Relaxed surfaces of ZnFe2O4 (R-3)

Miller indices refer to the conventional cell with roughly a = 14.3 Å, c = 9.6 Å. A slab's termination, or an adsorbate's site, needn't be the most stable one. Unless it was free, the lattice is the bulk crystal's, which may come from another functional.

A (21-31) slab (36 Fe, 72 O and 18 Zn atoms), relaxed in r2SCAN+U with the first 45 atoms held:
126
Lattice="8.8866 0 0 0.744 15.2341 0 0 0 26.736" pbc="T T F"
O 6.044 9.334 11.068
Fe 8.588 12.026 11.223
Fe 5.15 5.715 11.292
Zn 1.34 9.168 11.591
Zn 6.798 2.83 11.7
O 0.423 5.568 11.798
O 6.185 0.992 11.879
O 1.12 11.058 11.994
Zn 2.117 4.66 12.112
O 4.109 11.536 12.051
Zn 5.544 12.841 12.193
O 3.551 5.965 12.254
O 6.541 6.443 12.311
O 0.731 1.274 12.426
O 7.237 11.932 12.507
Zn 0.863 14.67 12.605
Zn 6.321 8.332 12.715
Fe 2.51 11.786 13.014
Fe 7.959 5.474 13.082
O 1.617 8.167 13.237
O 7.369 3.716 13.334
O 2.325 13.612 13.392
Fe 3.243 7.3 13.529
O 5.304 14.253 13.511
Fe 5.986 0.233 13.585
O 4.627 8.552 13.695
O 7.736 9.166 13.759
O 1.883 3.817 13.876
O 8.333 14.577 13.938
Fe 1.263 2.055 14.046
Fe 7.448 10.986 14.103
Fe 3.67 14.414 14.423
Fe 9.112 8.112 14.481
O 2.785 10.823 14.588
O 8.491 6.35 14.651
O 2.639 1.001 14.768
O 5.748 1.614 14.832
Fe 4.389 9.933 14.941
Fe 7.131 2.867 14.998
O 5.815 11.148 15.015
O 8.793 11.789 15.135
O 3.006 6.45 15.192
O 8.758 2 15.289
Fe 2.415 4.693 15.444
Fe 8.609 13.615 15.513
O 6.293 11.708 7.579
O 6.64 3.299 7.651
Zn 5.377 9.905 7.745
O 3.964 8.715 7.775
O 0.689 3.736 7.943
Zn 8.081 12.008 8.003
Zn 6.678 1.63 8.138
O 0.821 12.972 8.131
O 3.84 13.765 8.124
O 6.902 8.769 8.228
O 3.781 3.932 8.282
Zn 2.152 4.764 8.321
Fe 2.577 12.321 8.484
Fe 7.984 4 8.692
Zn 6.38 7.008 8.681
Fe 5.252 12.71 8.797
Zn 2.913 0.243 8.894
O 7.729 15.223 8.858
O 1.897 6.497 9.141
O 7.782 5.823 9.173
Fe 3.358 7.721 9.169
O 4.078 11.272 9.221
Fe 9.448 14.511 9.255
O 1.147 0.573 9.467
O 4.43 1.203 9.472
O 4.845 6.655 9.696
O 8.181 11.089 9.691
Fe 4.029 3.108 9.834
Fe 7.5 9.363 9.888
Fe 0.328 6.516 10.176
Fe 5.713 0.1 10.328
O 8.113 2.803 10.255
O 5.853 13.571 10.357
O 8.837 8.3 10.586
O 3.03 8.911 10.645
Fe 0.877 2.056 10.698
O 2.35 3.205 10.788
Fe 4.363 10.164 10.821
O 5.328 3.882 10.957
O 9.147 13.804 10.951
Zn 4.057 1.916 15.765
Zn 1.289 10.591 15.825
O 3.908 13.434 15.993
O 0.533 8.866 16.129
O 3.885 3.771 16.237
Zn 5.669 12.581 16.299
O 7.097 3.996 16.493
Zn 8.386 5.471 16.45
O 7.049 13.945 16.522
O 1.101 14.328 16.517
O 4.352 9.268 16.672
O 1.192 4.527 16.808
Zn 3.427 7.514 16.841
Zn 0.065 0.983 17.02
Fe 2.408 13.131 17.099
O 4.362 0.9 17.364
O 4.775 6.262 17.431
O 1.976 11.382 17.415
O 8.021 6.818 17.81
Fe 4.482 4.498 17.872
Fe 6.651 15.192 17.878
O 7.212 1.32 17.954
Fe 9.253 8.267 17.952
O 5.681 11.657 18.003
O 1.676 1.438 18.06
O 2.269 8.214 18.196
Fe 7.225 3.243 18.307
Fe 1.529 3.376 18.304
Fe 5.057 9.856 18.341
Fe 3.062 0.257 18.503
Fe 6.278 6.699 18.502
O 3.086 13.732 18.724
Fe 2.113 10.088 18.821
O 6.011 4.587 18.939
O 3.213 3.837 18.958
O 5.866 8.383 19.019
O 8.806 3.534 19.091
O 9.237 9.69 19.105
Fe 4.628 12.635 19.183
O 5.511 14.352 19.218
O 3.773 10.809 19.507

A (01-12) slab (36 Fe, 72 O and 18 Zn atoms, net moment 2 μB), relaxed in r2SCAN+U with the first 42 atoms held:
126
Lattice="8.8866 0 0 0 14.3592 0 0 0 27.2869" pbc="T T F"
Zn 6.321 2.897 11.549
O 1.617 2.358 11.649
O 6.044 4.821 11.656
Zn 1.34 4.282 11.756
O 5.039 11.968 12.046
Fe 0.225 1.235 12.187
O 4.627 2.136 12.205
O 4.655 7.355 12.248
Fe 4.417 5.487 12.283
Zn 8.289 8.878 12.504
O 8.056 6.924 12.592
Zn 3.577 13.16 12.608
O 8.018 12.164 12.667
O 7.736 2.369 12.776
Fe 2.436 10.098 13.048
O 6.596 9.582 13.158
Fe 6.385 11.436 13.24
O 2.161 11.941 13.155
O 0.757 0.175 13.638
O 1.12 4.817 13.613
Fe 5.245 8.406 13.68
O 0.837 9.367 13.722
Fe 0.558 12.671 13.774
Fe 4.389 1.688 14.01
O 4.109 4.992 14.061
Fe 8.588 5.954 14.104
O 4.19 14.185 14.145
O 3.826 9.542 14.171
Fe 7.448 2.923 14.544
O 2.785 2.418 14.629
O 7.237 4.777 14.626
Fe 2.51 4.261 14.736
O 6.097 11.99 15.008
O 5.815 2.195 15.116
Zn 1.369 1.199 15.176
O 5.777 7.435 15.192
Zn 5.544 5.481 15.28
O 0.292 7.005 15.535
Fe 0.529 8.872 15.5
O 0.319 12.223 15.579
Fe 4.721 13.124 15.597
O 8.793 2.391 15.738
O 8.791 11.789 6.895
O 3.578 8.817 7.05
Zn 8.547 10.064 7.328
O 7.603 4.841 7.657
O 7.288 8.804 7.693
O 7.603 0.298 7.817
Fe 2.336 7.839 7.94
Zn 3.994 10.205 8.132
Fe 8.436 13.055 8.086
O 1.7 5.807 8.163
Zn 6.311 5.931 8.327
O 1.492 13.993 8.315
Zn 1.843 1.45 8.431
O 4.673 4.82 8.447
O 1.23 9.262 8.442
O 0.46 2.684 8.61
Fe 0.239 4.6 8.578
Fe 5.029 3.061 8.709
O 3.906 11.886 9.022
Fe 7.964 1.45 9.125
O 3.512 2.12 9.193
Fe 3.146 5.561 9.332
O 3.426 7.373 9.435
Fe 6.981 8.811 9.458
O 7.043 12.286 9.487
Fe 2.446 12.99 9.554
O 6.443 2.463 9.659
O 5.336 9.761 9.849
O 6.617 7.007 9.855
Fe 1.114 10.025 10.121
O 1.006 11.913 10.082
Fe 5.43 11.659 10.173
O 8.878 4.914 10.48
O 8.459 0.388 10.671
O 8.331 9.403 10.67
Zn 4.127 8.506 10.781
Zn 8.28 12.786 10.871
Fe 3.239 1.645 11.047
O 3.049 14.126 10.982
O 3.084 4.908 11.085
Fe 7.455 5.933 11.138
O 2.541 9.577 11.271
Zn 3.649 10.148 15.971
O 3.31 12.043 16.211
O 7.846 9.525 16.33
Zn 7.486 11.502 16.298
O 2.354 4.884 16.492
O 1.932 9.435 16.617
O 1.959 0.165 16.741
Fe 6.412 8.332 16.695
Fe 1.646 12.681 16.791
Zn 5.749 1.599 16.896
O 5.213 4.867 17.083
Zn 0.83 5.979 17.126
O 5.11 9.625 17.121
O 5.326 14.061 17.074
Fe 8.814 2.962 17.546
O 8.324 4.776 17.698
Fe 3.545 4.188 17.819
O 7.234 2.083 18.05
O 4.304 2.362 18.129
O 7.386 12.279 18.147
Fe 2.633 1.222 18.247
O 1.644 2.782 18.215
O 6.818 7.192 18.194
Fe 6.596 5.203 18.335
O 1.174 7.42 18.497
Fe 1.821 9.587 18.462
O 1.336 11.629 18.496
Fe 5.868 13.378 18.761
Fe 5.05 10.13 18.921
Zn 8.12 8.217 19.075
Fe 8.331 11.041 19.057
O 3.386 5.493 19.151
Fe 2.875 7.151 19.201
O 4.593 11.924 19.208
O 3.458 8.991 19.297
Fe 5.934 2.264 19.418
O 6.849 9.949 19.404
Zn 2.868 12.681 19.384
O 2.495 0.063 19.618
O 6.175 4.076 19.745
O 0.388 9.611 19.713
O 5.876 0.457 19.837
